Relaxed surfaces of SbNi11Ir24 (Pmmm)

Miller indices refer to the conventional cell with roughly a = 8.1 Å, b = 7.4 Å, c = 7.9 Å. A slab's termination, or an adsorbate's site, needn't be the most stable one. Unless it was free, the lattice is the bulk crystal's, which may come from another functional.

A (001) slab (48 Ir, 22 Ni and 2 Sb atoms, net moment 1.3 μB), relaxed in r2SCAN with the first 30 atoms held:
72
Lattice="7.4329 0 0 0 8.1385 0 0 0 30.1587" pbc="T T F"
Ir 0 0 12.391
Ir 3.716 0 12.41
Ir 0 2.714 12.426
Ir 3.716 2.742 12.401
Ir 0 5.424 12.426
Ir 3.716 5.397 12.401
Ir 1.914 1.388 13.737
Ir 5.519 1.388 13.737
Ir 1.914 6.75 13.737
Ir 5.519 6.75 13.737
Ir 1.862 4.069 13.771
Ir 5.571 4.069 13.771
Sb 0 0 15.079
Ni 3.716 0 15.079
Ni 3.716 2.719 15.079
Ni 0 2.754 15.079
Ni 0 5.384 15.079
Ni 3.716 5.42 15.079
Ir 1.914 1.388 16.422
Ir 5.519 1.388 16.422
Ir 1.862 4.069 16.388
Ir 5.571 4.069 16.388
Ir 1.914 6.75 16.422
Ir 5.519 6.75 16.422
Ir 3.716 0 17.749
Ir 0 2.714 17.733
Ir 0 5.424 17.733
Ir 0 0 17.768
Ir 3.716 2.742 17.758
Ir 3.716 5.397 17.758
Sb 0 0 6.937
Ni 0 2.742 7.381
Ni 0 5.396 7.381
Ir 1.859 1.376 8.571
Ir 5.574 1.376 8.571
Ir 1.828 4.069 8.573
Ir 5.604 4.069 8.573
Ir 1.859 6.763 8.571
Ir 5.574 6.763 8.571
Ir 0 0 9.841
Ir 3.716 0 9.758
Ir 0 2.707 9.845
Ir 3.716 2.726 9.75
Ir 0 5.431 9.845
Ir 3.716 5.413 9.75
Ni 1.856 1.355 11.157
Ni 5.577 1.355 11.157
Ni 1.856 4.069 11.172
Ni 5.577 4.069 11.172
Ni 1.856 6.784 11.157
Ni 5.577 6.784 11.157
Ni 1.851 1.36 18.993
Ni 5.582 1.36 18.993
Ni 1.849 4.069 18.985
Ni 5.584 4.069 18.985
Ni 1.851 6.779 18.993
Ni 5.582 6.779 18.993
Ir 3.716 0 20.313
Ir 3.716 2.711 20.319
Ir 3.716 5.427 20.319
Ir 0 0 20.441
Ir 0 2.712 20.405
Ir 0 5.427 20.405
Ir 1.886 1.361 21.589
Ir 5.547 1.361 21.589
Ir 1.88 4.069 21.588
Ir 5.552 4.069 21.588
Ir 1.886 6.777 21.589
Ir 5.547 6.777 21.589
Ni 3.716 0 22.777
Ni 3.716 2.72 22.78
Ni 3.716 5.418 22.78

A (001) slab (48 Ir, 22 Ni and 2 Sb atoms, net moment 0.3 μB), relaxed in r2SCAN with the first 24 atoms held:
72
Lattice="7.4329 0 0 0 8.1385 0 0 0 28.8505" pbc="T T F"
Ir 0 0 12.391
Ir 3.716 0 12.41
Ir 0 2.714 12.426
Ir 3.716 2.742 12.401
Ir 0 5.424 12.426
Ir 3.716 5.397 12.401
Ir 1.914 1.388 13.737
Ir 5.519 1.388 13.737
Ir 1.914 6.75 13.737
Ir 5.519 6.75 13.737
Ir 1.862 4.069 13.771
Ir 5.571 4.069 13.771
Sb 0 0 15.079
Ni 3.716 0 15.079
Ni 3.716 2.719 15.079
Ni 0 2.754 15.079
Ni 0 5.384 15.079
Ni 3.716 5.42 15.079
Ir 1.914 1.388 16.422
Ir 5.519 1.388 16.422
Ir 1.862 4.069 16.388
Ir 5.571 4.069 16.388
Ir 1.914 6.75 16.422
Ir 5.519 6.75 16.422
Sb 0 0 6.913
Ni 3.716 0 7.346
Ni 0 2.754 7.345
Ni 3.716 2.751 7.341
Ni 0 5.385 7.345
Ni 3.716 5.388 7.341
Ir 1.884 1.378 8.487
Ir 5.549 1.378 8.487
Ir 1.849 4.069 8.477
Ir 5.583 4.069 8.477
Ir 1.884 6.761 8.487
Ir 5.549 6.761 8.487
Ir 0 0 9.82
Ir 3.716 0 9.835
Ir 0 2.707 9.837
Ir 3.716 2.721 9.837
Ir 0 5.431 9.837
Ir 3.716 5.418 9.837
Ni 1.852 1.352 11.133
Ni 5.581 1.352 11.133
Ni 1.855 4.069 11.137
Ni 5.578 4.069 11.137
Ni 1.852 6.786 11.133
Ni 5.581 6.786 11.133
Ir 3.716 0 17.747
Ir 0 2.703 17.719
Ir 0 5.435 17.719
Ir 0 0 17.817
Ir 3.716 2.744 17.772
Ir 3.716 5.394 17.772
Ni 1.862 1.369 18.973
Ni 5.571 1.369 18.973
Ni 1.834 4.069 18.957
Ni 5.598 4.069 18.957
Ni 1.862 6.77 18.973
Ni 5.571 6.77 18.973
Ir 3.716 0 20.41
Ir 0 2.713 20.398
Ir 3.716 2.716 20.418
Ir 0 5.426 20.398
Ir 3.716 5.423 20.418
Ir 0 0 20.464
Ir 1.864 1.361 21.515
Ir 5.569 1.361 21.515
Ir 1.856 4.069 21.509
Ir 5.577 4.069 21.509
Ir 1.864 6.778 21.515
Ir 5.569 6.778 21.515

A (110) slab (48 Ir, 22 Ni and 2 Sb atoms, net moment 2.4 μB), relaxed in r2SCAN with the first 30 atoms held:
72
Lattice="7.9194 0 0 0 11.022 0 0 0 24.8476" pbc="T T F"
Ir 1.342 6.275 10.299
Ir 6.577 6.275 10.299
Ni 3.96 6.253 10.359
Ni 0 3.976 10.791
Ir 2.653 4.005 10.818
Ir 5.266 4.005 10.818
Ir 1.308 1.749 11.279
Ir 6.611 1.749 11.279
Ni 3.96 1.761 11.266
Ni 0 10.523 11.738
Ir 2.678 10.54 11.753
Ir 5.241 10.54 11.753
Ir 1.342 8.325 12.172
Ni 3.96 8.267 12.199
Ir 6.577 8.325 12.172
Sb 0 6.009 12.648
Ir 2.688 6.009 12.648
Ir 5.231 6.009 12.648
Ir 1.342 3.694 13.125
Ir 6.577 3.694 13.125
Ni 3.96 3.752 13.098
Ir 2.678 1.479 13.544
Ir 5.241 1.479 13.544
Ni 0 1.496 13.559
Ir 1.308 10.27 14.018
Ni 3.96 10.258 14.031
Ir 6.611 10.27 14.018
Ni 0 8.043 14.506
Ir 2.653 8.014 14.479
Ir 5.266 8.014 14.479
Sb 0 0.166 6.934
Ir 2.735 10.926 7.321
Ir 5.184 10.926 7.321
Ir 1.288 8.724 7.726
Ni 3.96 8.727 7.651
Ir 6.632 8.724 7.726
Ni 0 6.494 8.098
Ir 2.682 6.521 8.105
Ir 5.238 6.521 8.105
Ni 3.96 4.265 8.543
Ir 1.316 4.273 8.586
Ir 6.603 4.273 8.586
Ni 0 2.048 8.957
Ir 2.644 2.039 8.964
Ir 5.275 2.039 8.964
Ir 1.294 10.804 9.485
Ni 3.96 10.804 9.514
Ir 6.625 10.804 9.485
Ir 2.682 8.531 9.917
Ir 5.237 8.531 9.917
Ni 0 8.52 9.955
Ni 3.96 5.757 14.894
Ir 1.329 5.735 14.982
Ir 6.59 5.735 14.982
Ni 0 3.473 15.318
Ir 2.685 3.435 15.395
Ir 5.234 3.435 15.395
Ir 1.32 1.213 15.873
Ni 3.96 1.191 15.857
Ir 6.599 1.213 15.873
Ir 2.649 9.993 16.245
Ir 5.27 9.993 16.245
Ni 0 10.016 16.282
Ir 1.307 7.748 16.701
Ir 6.613 7.748 16.701
Ni 3.96 7.778 16.732
Ir 2.69 5.511 17.164
Ir 5.23 5.511 17.164
Ni 0 5.564 17.205
Ir 1.247 3.364 17.494
Ir 6.672 3.364 17.494
Ni 3.96 3.35 17.558

A (100) slab (48 Ir, 22 Ni and 2 Sb atoms, net moment 0.4 μB), relaxed in r2SCAN with the first 24 atoms held:
72
Lattice="7.4329 0 0 0 7.9194 0 0 0 29.2329" pbc="T T F"
Ni 0 0 12.544
Ni 3.716 0 12.58
Ir 0 2.653 12.584
Ir 3.716 2.678 12.557
Ir 3.716 5.241 12.557
Ir 0 5.266 12.584
Ir 1.914 1.342 13.91
Ir 5.519 1.342 13.91
Ni 1.854 3.96 13.934
Ni 5.579 3.96 13.934
Ir 1.914 6.577 13.91
Ir 5.519 6.577 13.91
Sb 0 0 15.299
Ni 3.716 0 15.299
Ir 0 2.688 15.299
Ir 3.716 2.669 15.299
Ir 0 5.231 15.299
Ir 3.716 5.25 15.299
Ir 1.914 1.342 16.687
Ir 5.519 1.342 16.687
Ni 1.854 3.96 16.663
Ni 5.579 3.96 16.663
Ir 1.914 6.577 16.687
Ir 5.519 6.577 16.687
Sb 0 0 6.784
Ir 0 2.714 7.315
Ir 3.716 2.692 7.328
Ir 0 5.205 7.315
Ir 3.716 5.228 7.328
Ni 3.716 0 7.352
Ir 1.874 1.285 8.503
Ir 5.559 1.285 8.503
Ir 1.874 6.634 8.503
Ir 5.559 6.634 8.503
Ni 1.874 3.96 8.569
Ni 5.559 3.96 8.569
Ni 0 0 9.911
Ni 3.716 0 9.94
Ir 0 2.632 9.89
Ir 3.716 2.632 9.906
Ir 0 5.287 9.89
Ir 3.716 5.287 9.906
Ir 1.856 1.302 11.242
Ir 5.577 1.302 11.242
Ni 1.853 3.96 11.244
Ni 5.58 3.96 11.244
Ir 1.856 6.618 11.242
Ir 5.577 6.618 11.242
Ni 0 0 18.031
Ni 3.716 0 18.005
Ir 0 2.658 17.997
Ir 3.716 2.684 18.036
Ir 3.716 5.235 18.036
Ir 0 5.261 17.997
Ni 1.849 3.96 19.313
Ni 5.584 3.96 19.313
Ir 1.859 1.33 19.352
Ir 5.574 1.33 19.352
Ir 1.859 6.59 19.352
Ir 5.574 6.59 19.352
Ni 0 0 20.694
Ni 3.716 0 20.695
Ir 0 2.687 20.767
Ir 3.716 2.688 20.781
Ir 0 5.232 20.767
Ir 3.716 5.232 20.781
Ir 1.857 1.269 21.91
Ir 5.576 1.269 21.91
Ni 1.855 3.96 21.92
Ni 5.578 3.96 21.92
Ir 1.857 6.65 21.91
Ir 5.576 6.65 21.91

A (011) slab (48 Ir, 22 Ni and 2 Sb atoms, net moment 0.8 μB), relaxed in r2SCAN with the first 30 atoms held:
72
Lattice="8.1385 0 0 0 10.8611 0 0 0 24.6973" pbc="T T F"
Ir 1.388 4.756 10.266
Ir 4.069 4.767 10.327
Ir 6.75 4.756 10.266
Ir 0 7.047 10.74
Ir 2.714 7.021 10.764
Ir 5.424 7.021 10.764
Ni 1.364 9.243 11.222
Ni 4.069 9.236 11.214
Ni 6.774 9.243 11.222
Ir 0 0.597 11.697
Ir 2.742 0.59 11.703
Ir 5.397 0.59 11.703
Ir 1.388 2.799 12.103
Ir 6.75 2.799 12.103
Ir 4.069 2.859 12.118
Sb 0 5.087 12.58
Ni 2.754 5.087 12.58
Ni 5.384 5.087 12.58
Ir 4.069 7.315 13.042
Ir 1.388 7.375 13.056
Ir 6.75 7.375 13.056
Ir 0 9.576 13.463
Ir 2.742 9.583 13.457
Ir 5.397 9.583 13.457
Ni 1.364 0.931 13.937
Ni 4.069 0.938 13.945
Ni 6.774 0.931 13.937
Ir 0 3.127 14.419
Ir 2.714 3.152 14.395
Ir 5.424 3.152 14.395
Sb 0 10.855 6.924
Ni 2.769 0.145 7.307
Ni 5.369 0.145 7.307
Ir 1.364 2.291 7.724
Ir 4.069 2.262 7.741
Ir 6.775 2.291 7.724
Ir 0 4.456 8.095
Ir 2.746 4.463 8.087
Ir 5.392 4.463 8.087
Ni 1.34 6.705 8.548
Ni 6.798 6.705 8.548
Ni 4.069 6.677 8.574
Ir 0 8.924 8.999
Ir 2.725 8.918 9.029
Ir 5.413 8.918 9.029
Ir 1.366 0.27 9.425
Ir 4.069 0.272 9.39
Ir 6.773 0.27 9.425
Ni 0 2.521 9.896
Ni 2.712 2.523 9.905
Ni 5.427 2.523 9.905
Ir 4.069 5.373 14.793
Ir 1.39 5.37 14.854
Ir 6.748 5.37 14.854
Ni 0 7.639 15.228
Ni 2.726 7.648 15.229
Ni 5.413 7.648 15.229
Ir 1.359 9.907 15.808
Ir 4.069 9.914 15.816
Ir 6.78 9.907 15.808
Ir 0 1.216 16.101
Ir 2.709 1.239 16.092
Ir 5.429 1.239 16.092
Ni 1.352 3.489 16.604
Ni 4.069 3.505 16.577
Ni 6.786 3.489 16.604
Ir 0 5.741 17.022
Ir 2.746 5.748 17.034
Ir 5.393 5.748 17.034
Ir 1.358 7.912 17.339
Ir 4.069 7.943 17.349
Ir 6.78 7.912 17.339
